Relaxed structures from a DFT study of these cases:
- MoCl5 adsorbed on a full inhibitor layer of CF3COOH (bound by CF3COOH + NH2* → C2O2F3* + NH3; 3.4 per nm²) on amorphous Si3N4 with 4.3 NH2 and 4.3 NH per nm²
- the reaction N-H* + MoCl5 → N-MoCl4* + HCl at a full inhibitor layer of CF3COOH (bound by CF3COOH + NH2* → C2O2F3* + NH3; 3.4 per nm²) on amorphous Si3N4 with 4.3 NH2 and 4.3 NH per nm²
- the reaction [C2F3O2]* + MoCl5 → Cl* + [C2F3O2]MoCl4 at a full inhibitor layer of CF3COOH (bound by CF3COOH + NH2* → C2O2F3* + NH3; 3.4 per nm²) on amorphous Si3N4 with 4.3 NH2 and 4.3 NH per nm²
- MoCl5 adsorbed on a full inhibitor layer of CF3COOH (bound by CF3COOH + NH2* → C2O2F3* + NH3; 3.4 per nm²), less one molecule per cell, on amorphous Si3N4 with 4.3 NH2 and 4.3 NH per nm²
- the reaction N-H* + MoCl5 → N-MoCl4* + HCl at a full inhibitor layer of CF3COOH (bound by CF3COOH + NH2* → C2O2F3* + NH3; 3.4 per nm²), less one molecule per cell, on amorphous Si3N4 with 4.3 NH2 and 4.3 NH per nm²
- the reaction [C2F3O2]* + MoCl5 → Cl* + [C2F3O2]MoCl4 at a full inhibitor layer of CF3COOH (bound by CF3COOH + NH2* → C2O2F3* + NH3; 3.4 per nm²), less one molecule per cell, on amorphous Si3N4 with 4.3 NH2 and 4.3 NH per nm²

They can include metastable forms and reference structures, such as a clean host or a free molecule. Learned potentials proposed many of the starting structures, and made any amorphous part.

A slab (C6Cl5F9H22MoN43O6Si31, net moment 1 μB), relaxed in r2SCAN+rVV10 with the first 39 atoms held:
123
Lattice="10.7284 0 0 0.5929 10.8538 0 0 0 27.5" pbc="T T F"
H 2.188 4.547 6
H 5.754 2.33 6.18
H 10.494 4.261 6.169
H 3.997 7.335 6.398
H 6.981 8.052 6.417
H 3.483 2.948 6.589
H 6.258 10.457 6.727
H 5.228 4.859 6.786
Si 1.007 4.577 6.898
H 1.956 8.568 7.009
H 10.335 1.802 7.178
N 3.734 6.919 7.282
Si 5.192 1.868 7.478
N 3.711 2.662 7.536
N 8.811 6.255 7.483
H 2.967 10.382 7.474
N 5.474 0.144 7.553
H 8.732 0.884 7.605
H 11.187 8.916 7.608
N 0.959 6.191 7.706
Si 7.428 7.49 7.714
N 8.138 0.096 7.828
Si 4.791 5.75 7.882
Si 2.231 7.385 7.867
N 10.335 8.554 8.019
N 1.193 3.546 8.275
Si 10.277 6.88 8.401
N 3.258 10.443 8.433
Si 10.619 2.415 8.501
N 6.178 6.616 8.522
Si 6.697 0.455 8.707
N 6.376 2.136 8.839
Si 2.889 3.427 8.774
Si 9.291 9.658 8.783
Si 8.696 4.95 8.914
N 7.897 8.588 8.904
N 9.094 3.269 8.985
N 3.942 4.813 9.137
N 2.371 7.853 9.543
Si 2.255 0.796 9.611
N 0.534 1.133 9.563
Si 3.483 9.258 9.629
Si 7.501 3.025 9.844
N 9.8 5.96 9.789
N 7.273 4.738 9.89
N 3.074 2.259 9.992
N 4.981 8.637 10.023
Si 6.645 8.917 10.041
Si 6.423 6.193 10.213
N 7.101 10.53 10.349
N 9.641 10.509 10.326
Si 3.929 5.097 10.826
N 3.426 10.559 10.8
Si 10.524 0.257 10.906
Si 1.952 7.079 11.107
N 7.06 7.576 11.073
N 5.012 6.293 11.242
N 2.298 5.349 11.277
N 7.805 2.453 11.454
Si 10.029 5.751 11.455
Si 8.416 10.343 11.529
Si 3.676 2.448 11.607
N 4.648 3.791 11.577
Si 4.684 7.941 11.633
N 0.962 9.671 11.619
N 11.096 7.062 11.749
N 10.519 4.114 11.819
N 4.749 1.265 12.226
N 3.026 7.99 12.151
Si 4.389 10.705 12.242
N 10.505 1.354 12.278
Si 9.43 2.758 12.305
Si 1.443 4.223 12.293
N 8.944 8.859 12.392
H 5.075 4.014 12.477
N 8.732 6.021 12.538
Si 7.936 7.494 12.5
Si 10.63 8.573 12.451
Si 6.464 1.791 12.566
N 2.223 2.702 12.557
N 5.282 9.273 12.592
N 7.382 0.393 12.906
Si 2.131 9.355 12.861
Si 1.295 1.386 13.22
H 8.528 5.322 13.248
N 2.946 10.825 13.289
H 5.502 9.136 13.569
N 6.195 2.928 13.787
H 8.007 10.785 13.804
N 9.033 3.201 13.908
O 1.341 4.909 13.865
O 6.99 7.579 13.913
N 0.855 8.808 13.883
H 6.927 3.536 14.126
O 3.549 5.027 14.335
H 5.393 2.879 14.395
H 9.769 3.696 14.397
H 8.68 2.485 14.536
C 2.387 5.105 14.638
H 0.93 8.204 14.688
C 6.717 6.674 14.843
O 7.131 5.554 14.93
Cl 0.882 1.795 15.194
F 4.714 7.873 15.303
Cl 4.61 0.403 15.503
C 5.768 7.284 15.9
C 1.972 5.507 16.074
O 7.653 1.364 16.21
F 2.116 6.842 16.214
F 0.703 5.203 16.351
F 6.431 8.234 16.586
F 5.327 6.374 16.744
F 9.088 3.523 16.932
C 7.163 2.119 17.016
F 2.759 4.91 16.966
O 5.949 2.102 17.489
Mo 4.612 0.605 17.714
C 7.993 3.264 17.651
F 7.293 4.391 17.777
Cl 3.677 9.775 17.95
Cl 3.31 2.102 18.713
F 8.384 2.876 18.878
Cl 6.701 10.456 19.024

A slab (C4ClF6H22N43O4Si31), relaxed in r2SCAN+rVV10 with the first 39 atoms held:
111
Lattice="10.7284 0 0 0.5929 10.8538 0 0 0 27.5" pbc="T T F"
H 2.188 4.547 6
H 5.754 2.33 6.18
H 10.494 4.261 6.169
H 3.997 7.335 6.398
H 6.981 8.052 6.417
H 3.483 2.948 6.589
H 6.258 10.457 6.727
H 5.228 4.859 6.786
Si 1.007 4.577 6.898
H 1.956 8.568 7.009
H 10.335 1.802 7.178
N 3.734 6.919 7.282
Si 5.192 1.868 7.478
N 3.711 2.662 7.536
N 8.811 6.255 7.483
H 2.967 10.382 7.474
N 5.474 0.144 7.553
H 8.732 0.884 7.605
H 11.187 8.916 7.608
N 0.959 6.191 7.706
Si 7.428 7.49 7.714
N 8.138 0.096 7.828
Si 4.791 5.75 7.882
Si 2.231 7.385 7.867
N 10.335 8.554 8.019
N 1.193 3.546 8.275
Si 10.277 6.88 8.401
N 3.258 10.443 8.433
Si 10.619 2.415 8.501
N 6.178 6.616 8.522
Si 6.697 0.455 8.707
N 6.376 2.136 8.839
Si 2.889 3.427 8.774
Si 9.291 9.658 8.783
Si 8.696 4.95 8.914
N 7.897 8.588 8.904
N 9.094 3.269 8.985
N 3.942 4.813 9.137
N 2.371 7.853 9.543
Si 2.258 0.796 9.614
N 0.538 1.14 9.566
Si 3.482 9.263 9.634
Si 7.498 3.025 9.846
N 9.799 5.96 9.789
N 7.274 4.739 9.894
N 3.078 2.262 9.994
N 4.978 8.638 10.027
Si 6.639 8.917 10.036
Si 6.419 6.194 10.212
N 7.1 10.529 10.342
N 9.646 10.52 10.318
Si 3.931 5.094 10.825
N 3.415 10.562 10.805
Si 10.527 0.262 10.906
Si 1.954 7.079 11.105
N 7.052 7.578 11.075
N 5.011 6.291 11.244
N 2.3 5.346 11.273
N 7.793 2.455 11.462
Si 10.029 5.755 11.456
Si 8.419 10.344 11.511
Si 3.678 2.443 11.609
N 4.653 3.791 11.596
Si 4.683 7.942 11.632
N 0.963 9.676 11.616
N 11.099 7.063 11.746
N 10.519 4.114 11.815
N 4.744 1.256 12.224
N 3.023 7.989 12.154
N 10.5 1.36 12.281
Si 9.423 2.764 12.299
Si 1.443 4.219 12.285
Si 4.376 10.702 12.25
Si 10.631 8.576 12.44
N 8.948 8.86 12.371
H 5.019 4.051 12.507
N 8.738 6.03 12.546
Si 7.94 7.5 12.493
Si 6.454 1.775 12.573
N 2.224 2.701 12.558
N 5.273 9.27 12.605
N 7.392 0.386 12.896
Si 2.129 9.36 12.862
Si 1.294 1.385 13.22
H 8.507 5.3 13.216
N 2.943 10.826 13.31
H 5.453 9.133 13.591
H 7.93 10.706 13.751
N 6.19 2.798 13.894
N 9.007 3.259 13.887
O 1.346 4.923 13.852
O 7.031 7.63 13.931
N 0.847 8.81 13.88
H 6.787 3.563 14.163
O 3.557 5.111 14.293
H 5.296 2.817 14.36
H 9.779 3.665 14.402
H 8.538 2.595 14.489
C 2.394 5.202 14.592
H 0.918 8.2 14.679
O 6.899 5.541 14.802
C 6.68 6.718 14.823
Cl 0.853 1.82 15.186
F 4.948 8.192 15.53
C 1.995 5.715 15.997
C 5.93 7.392 15.994
F 2.39 6.996 16.125
F 0.676 5.673 16.213
F 6.783 8.16 16.689
F 5.398 6.497 16.806
F 2.603 4.997 16.939

A molecule (C2Cl4F3MoO2, net moment 1 μB), relaxed in r2SCAN+rVV10:
12
C2Cl4F3MoO2
O -0.465 0.114 0.136
C 0.669 0.709 -0.169
O 1.702 0.174 -0.476
C 0.526 2.247 -0.085
F 0.174 2.612 1.157
F 1.666 2.852 -0.395
F -0.425 2.671 -0.93
Mo -0.662 -1.883 0.134
Cl -0.245 -1.882 -2.045
Cl -2.764 -1.475 0.741
Cl -1.008 -4.146 0.166
Cl 0.834 -1.992 1.768

A molecule (C2Cl4F3MoO2, net moment 1 μB), relaxed in r2SCAN+rVV10:
12
C2Cl4F3MoO2
O -0.918 0.464 0.287
C 0.283 0.632 -0.051
O 0.985 -0.382 -0.295
C 0.856 2.051 -0.162
F 0.716 2.685 1.004
F 2.143 2.017 -0.486
F 0.188 2.729 -1.099
Mo -0.693 -1.664 0.132
Cl -1.266 -1.425 -2.088
Cl -2.81 -2.01 0.723
Cl 0.518 -3.482 -0.293
Cl -0.001 -1.615 2.33
